Relaxed surfaces of NaNdS2O8 (P-1)

Miller indices refer to the conventional cell with roughly a = 6.3 Å, b = 7.0 Å, c = 7.2 Å, alpha = 99.0°, beta = 96.3°, gamma = 90.9°. A slab's termination, or an adsorbate's site, needn't be the most stable one. Unless it was free, the lattice is the bulk crystal's, which may come from another functional.

A (001) slab with H2O added as an adsorbate (2 H, 4 Na, 4 Nd, 33 O and 8 S atoms), relaxed in r2SCAN with the first 13 atoms held:
51
Lattice="6.3126 0 0 -0.0848 6.9519 0 0 0 28.9327" pbc="T T F"
O 1.138 4.785 6.657
O 1.114 0.869 7.142
O 2.942 3.361 7.467
S 2.14 4.6 7.678
O 3.134 5.733 7.719
O 5.517 2.291 7.818
Na 5.406 4.712 7.88
S 0.167 1.23 8.197
Nd 3.301 1.132 8.347
O 5.627 0.088 8.622
O 1.466 4.541 9.015
O 1.031 1.678 9.344
O 3.541 2.858 10.11
O 3.369 0.047 10.543
O 5.325 4.414 10.7
Nd 1.299 3.447 11.141
S 4.48 3.294 11.188
O 5.403 2.202 11.541
O 1.443 5.827 11.597
S 2.41 6.934 11.741
Na 5.533 6.788 11.755
O 1.725 1.222 11.914
O 3.618 3.719 12.303
O 3.272 6.725 12.926
O 0.5 3.795 13.498
O 0.14 6.798 14.132
O 2.124 2.341 14.516
S 1.347 3.579 14.692
Na 4.537 3.705 14.68
O 4.76 1.345 14.938
O 2.316 4.687 14.851
Nd 2.547 0.114 15.289
S 5.683 0.243 15.261
O 4.746 6.068 15.725
O 0.465 3.506 15.877
O 0.315 0.643 16.349
O 2.788 1.889 17.083
O 2.351 5.997 17.464
O 4.549 3.427 17.791
Nd 0.541 2.414 18.113
S 3.694 2.286 18.214
Na 4.656 5.74 18.432
O 4.639 1.193 18.534
O 0.637 4.792 18.685
S 1.651 5.894 18.78
O 0.963 0.192 19.042
O 2.793 2.643 19.309
O 2.63 5.644 19.816
O 0.299 2.477 20.617
H 0.621 1.589 20.831
H 0.956 3.085 20.975

A (001) slab with H2O added as an adsorbate (2 H, 4 Na, 4 Nd, 33 O and 8 S atoms), relaxed in r2SCAN with the first 13 atoms held:
51
Lattice="6.3126 0 0 -0.0848 6.9519 0 0 0 28.9327" pbc="T T F"
O 1.138 4.785 6.657
O 1.114 0.869 7.142
O 2.942 3.361 7.467
S 2.14 4.6 7.678
O 3.134 5.733 7.719
O 5.517 2.291 7.818
Na 5.406 4.712 7.88
S 0.167 1.23 8.197
Nd 3.301 1.132 8.347
O 5.627 0.088 8.622
O 1.466 4.541 9.015
O 1.031 1.678 9.344
O 3.541 2.858 10.11
O 3.368 0.046 10.541
O 5.324 4.414 10.704
Nd 1.299 3.443 11.141
S 4.479 3.292 11.19
O 5.403 2.2 11.539
O 1.447 5.823 11.602
S 2.412 6.932 11.741
Na 5.536 6.785 11.758
O 1.725 1.218 11.913
O 3.617 3.711 12.306
O 3.277 6.728 12.925
O 0.494 3.798 13.496
O 0.141 6.801 14.128
O 2.118 2.345 14.515
S 1.343 3.584 14.689
Na 4.535 3.712 14.676
O 2.311 4.693 14.847
O 4.76 1.348 14.931
Nd 2.547 0.12 15.288
S 5.681 0.246 15.255
O 4.744 6.071 15.719
O 0.462 3.513 15.876
O 0.311 0.649 16.344
O 2.789 1.893 17.079
O 2.352 6.007 17.464
O 4.548 3.436 17.785
Nd 0.535 2.418 18.106
S 3.691 2.297 18.21
Na 4.65 5.75 18.434
O 4.635 1.207 18.539
O 0.63 4.804 18.681
S 1.645 5.907 18.778
O 0.961 0.205 19.038
O 2.786 2.657 19.3
O 2.62 5.651 19.818
O 0.302 2.6 20.607
H 0.629 1.753 20.938
H 0.965 3.252 20.87

A (001) slab with NH3 added as an adsorbate (3 H, 1 N, 4 Na, 4 Nd, 32 O and 8 S atoms), relaxed in r2SCAN with the first 13 atoms held:
52
Lattice="6.3126 0 0 -0.0848 6.9519 0 0 0 28.9327" pbc="T T F"
O 1.138 4.785 6.657
O 1.114 0.869 7.142
O 2.942 3.361 7.467
S 2.14 4.6 7.678
O 3.134 5.733 7.719
O 5.517 2.291 7.818
Na 5.406 4.712 7.88
S 0.167 1.23 8.197
Nd 3.301 1.132 8.347
O 5.627 0.088 8.622
O 1.466 4.541 9.015
O 1.031 1.678 9.344
O 3.541 2.858 10.11
O 3.369 0.044 10.541
O 5.326 4.411 10.704
Nd 1.3 3.443 11.142
S 4.481 3.289 11.19
O 5.404 2.196 11.538
O 1.448 5.821 11.601
S 2.414 6.93 11.74
Na 5.537 6.782 11.76
O 1.728 1.217 11.915
O 3.619 3.71 12.306
O 3.279 6.723 12.924
O 0.497 3.783 13.499
O 0.147 6.802 14.117
O 2.128 2.342 14.527
S 1.341 3.575 14.697
Na 4.531 3.696 14.671
O 4.766 1.338 14.944
O 2.303 4.689 14.855
Nd 2.556 0.113 15.283
S 5.691 0.233 15.252
O 4.754 6.051 15.702
O 0.455 3.496 15.879
O 0.321 0.618 16.346
O 2.797 1.9 17.099
O 2.392 5.997 17.449
O 4.56 3.409 17.853
Nd 0.553 2.386 18.128
S 3.702 2.259 18.241
Na 4.69 5.732 18.34
O 4.645 1.155 18.528
O 0.674 4.774 18.647
S 1.684 5.879 18.762
O 0.99 0.165 19.033
O 2.809 2.582 19.356
O 2.665 5.616 19.795
N 0.095 2.567 20.656
H 0.379 1.673 21.043
H 5.454 2.747 20.95
H 0.693 3.286 21.049

A (001) slab with NH3 added as an adsorbate (3 H, 1 N, 4 Na, 4 Nd, 32 O and 8 S atoms), relaxed in r2SCAN with the first 13 atoms held:
52
Lattice="6.3126 0 0 -0.0848 6.9519 0 0 0 28.9327" pbc="T T F"
O 1.138 4.785 6.657
O 1.114 0.869 7.142
O 2.942 3.361 7.467
S 2.14 4.6 7.678
O 3.134 5.733 7.719
O 5.517 2.291 7.818
Na 5.406 4.712 7.88
S 0.167 1.23 8.197
Nd 3.301 1.132 8.347
O 5.627 0.088 8.622
O 1.466 4.541 9.015
O 1.031 1.678 9.344
O 3.541 2.858 10.11
O 3.369 0.045 10.539
O 5.325 4.413 10.704
Nd 1.299 3.442 11.143
S 4.48 3.291 11.189
O 5.403 2.198 11.537
O 1.449 5.822 11.602
S 2.415 6.931 11.74
Na 5.539 6.784 11.755
O 1.729 1.218 11.914
O 3.619 3.71 12.306
O 3.281 6.726 12.923
O 0.491 3.79 13.497
O 0.145 6.809 14.12
O 2.122 2.349 14.524
S 1.336 3.584 14.695
Na 4.528 3.705 14.658
O 2.3 4.697 14.848
O 4.762 1.346 14.938
Nd 2.55 0.123 15.284
S 5.686 0.242 15.252
O 4.749 6.061 15.704
O 0.453 3.506 15.878
O 0.314 0.633 16.346
O 2.795 1.904 17.097
O 2.389 6.008 17.448
O 4.556 3.422 17.843
Nd 0.548 2.4 18.13
S 3.697 2.275 18.238
Na 4.68 5.743 18.337
O 4.64 1.174 18.538
O 0.661 4.796 18.644
S 1.677 5.894 18.759
O 0.993 0.186 19.03
O 2.8 2.607 19.346
O 2.655 5.626 19.795
N 0.132 2.636 20.665
H 5.501 2.823 20.983
H 0.735 3.381 20.997
H 0.44 1.769 21.091

A (001) slab (4 Na, 4 Nd, 32 O and 8 S atoms), relaxed in r2SCAN with the first 13 atoms held:
48
Lattice="6.3126 0 0 -0.0848 6.9519 0 0 0 28.9327" pbc="T T F"
O 1.138 4.785 6.657
O 1.114 0.869 7.142
O 2.942 3.361 7.467
S 2.14 4.6 7.678
O 3.134 5.733 7.719
O 5.517 2.291 7.818
Na 5.406 4.712 7.88
S 0.167 1.23 8.197
Nd 3.301 1.132 8.347
O 5.627 0.088 8.622
O 1.466 4.541 9.015
O 1.031 1.678 9.344
O 3.541 2.858 10.11
O 3.365 0.044 10.537
O 5.325 4.414 10.706
Nd 1.298 3.443 11.141
S 4.479 3.292 11.19
O 5.404 2.2 11.538
O 1.446 5.821 11.602
S 2.413 6.93 11.739
Na 5.537 6.786 11.756
O 1.727 1.218 11.914
O 3.617 3.711 12.306
O 3.281 6.724 12.92
O 0.487 3.795 13.509
O 0.152 6.809 14.123
O 2.125 2.35 14.518
S 1.354 3.589 14.69
Na 4.542 3.733 14.681
O 2.32 4.698 14.828
O 4.762 1.367 14.891
S 5.686 0.275 15.239
Nd 2.555 0.125 15.285
O 4.757 6.104 15.722
O 0.485 3.523 15.891
O 0.311 0.708 16.32
O 2.822 1.891 17.086
O 2.303 5.981 17.414
O 4.539 3.48 17.809
Nd 0.552 2.435 18.082
S 3.686 2.339 18.233
O 4.648 1.277 18.612
Na 4.677 5.809 18.55
O 0.635 4.788 18.71
S 1.629 5.92 18.75
O 0.912 0.208 18.961
O 2.738 2.699 19.288
O 2.632 5.735 19.771
